Relaxed surfaces of Cu2HgGeS4 (I-42m)

Miller indices refer to the conventional cell with roughly a = 5.5 Å, c = 10.5 Å. A slab's termination, or an adsorbate's site, needn't be the most stable one. Unless it was free, the lattice is the bulk crystal's, which may come from another functional.

A (001) slab with O added as an adsorbate (4 Cu, 2 Ge, 2 Hg, 1 O and 8 S atoms), relaxed in RPBE with the first 11 atoms held:
17
Lattice="5.6311 0 0 0 5.6311 0 0 0 24.9206" pbc="T T F"
Cu 0 2.816 6.854
S 1.69 1.501 7.037
S 3.941 4.13 7.037
Hg 0 0 8.383
Ge 2.816 2.816 8.561
S 4.098 1.53 9.97
S 1.533 4.101 9.97
Cu 2.816 0 11.215
Cu 0 2.816 11.205
S 1.283 1.286 12.451
S 4.348 4.345 12.451
Ge 0.053 0.011 13.751
Hg 3.563 2.987 14.496
O 0.72 4.122 14.591
S 4.893 1.126 15.597
Cu 3.187 5.486 15.884
S 1.658 4.005 15.994

A (001) slab with O added as an adsorbate (4 Cu, 2 Ge, 2 Hg, 1 O and 8 S atoms), relaxed in RPBE with the first 11 atoms held:
17
Lattice="5.6311 0 0 0 5.6311 0 0 0 24.9206" pbc="T T F"
Cu 0 2.816 6.854
S 1.69 1.501 7.037
S 3.941 4.13 7.037
Hg 0 0 8.383
Ge 2.816 2.816 8.561
S 4.098 1.53 9.97
S 1.533 4.101 9.97
Cu 2.816 0 11.215
Cu 0 2.816 11.205
S 1.283 1.286 12.451
S 4.348 4.345 12.451
Ge 0.023 5.61 13.839
Hg 2.905 2.751 14.077
S 0.942 4.091 15.286
S 4.695 1.438 15.503
Cu 2.527 5.188 16.107
O 4.02 0.539 16.633

A (001) slab with O added as an adsorbate (4 Cu, 2 Ge, 2 Hg, 1 O and 8 S atoms), relaxed in RPBE with the first 11 atoms held:
17
Lattice="5.6311 0 0 0 5.6311 0 0 0 24.9206" pbc="T T F"
Cu 0 2.816 6.854
S 1.69 1.501 7.037
S 3.941 4.13 7.037
Hg 0 0 8.383
Ge 2.816 2.816 8.561
S 4.098 1.53 9.97
S 1.533 4.101 9.97
Cu 2.816 0 11.215
Cu 0 2.816 11.205
S 1.283 1.286 12.451
S 4.348 4.345 12.451
O 1.749 2.515 13.306
Ge 0.12 5.505 13.887
Hg 3.387 3.105 14.816
S 4.86 1.265 15.597
Cu 3.029 0.135 15.714
S 1.313 4.488 15.664

A (001) slab with CO added as an adsorbate (1 C, 4 Cu, 2 Ge, 2 Hg, 1 O and 8 S atoms), relaxed in RPBE with the first 11 atoms held:
18
Lattice="5.6311 0 0 0 5.6311 0 0 0 24.9206" pbc="T T F"
Cu 0 2.816 6.854
S 1.69 1.501 7.037
S 3.941 4.13 7.037
Hg 0 0 8.383
Ge 2.816 2.816 8.561
S 4.098 1.53 9.97
S 1.533 4.101 9.97
Cu 2.816 0 11.215
Cu 0 2.816 11.205
S 1.283 1.286 12.451
S 4.348 4.345 12.451
Ge 0.005 0.001 13.85
Hg 2.807 2.803 14.006
S 4.393 1.236 15.328
S 1.178 4.355 15.351
Cu 3.037 5.281 16.266
C 3.528 4.674 17.941
O 3.844 4.334 18.992

A (001) slab (4 Cu, 2 Ge, 2 Hg and 8 S atoms), relaxed in RPBE with the first 11 atoms held:
16
Lattice="5.6311 0 0 0 5.6311 0 0 0 24.9206" pbc="T T F"
Cu 0 2.816 6.854
S 1.69 1.501 7.037
S 3.941 4.13 7.037
Hg 0 0 8.383
Ge 2.816 2.816 8.561
S 4.098 1.53 9.97
S 1.533 4.101 9.97
Cu 2.816 0 11.215
Cu 0 2.816 11.205
S 1.283 1.286 12.451
S 4.348 4.345 12.451
Ge 0.006 5.626 13.857
Hg 2.834 2.804 14.036
S 4.512 1.304 15.388
S 1.131 4.308 15.374
Cu 2.817 5.626 15.56
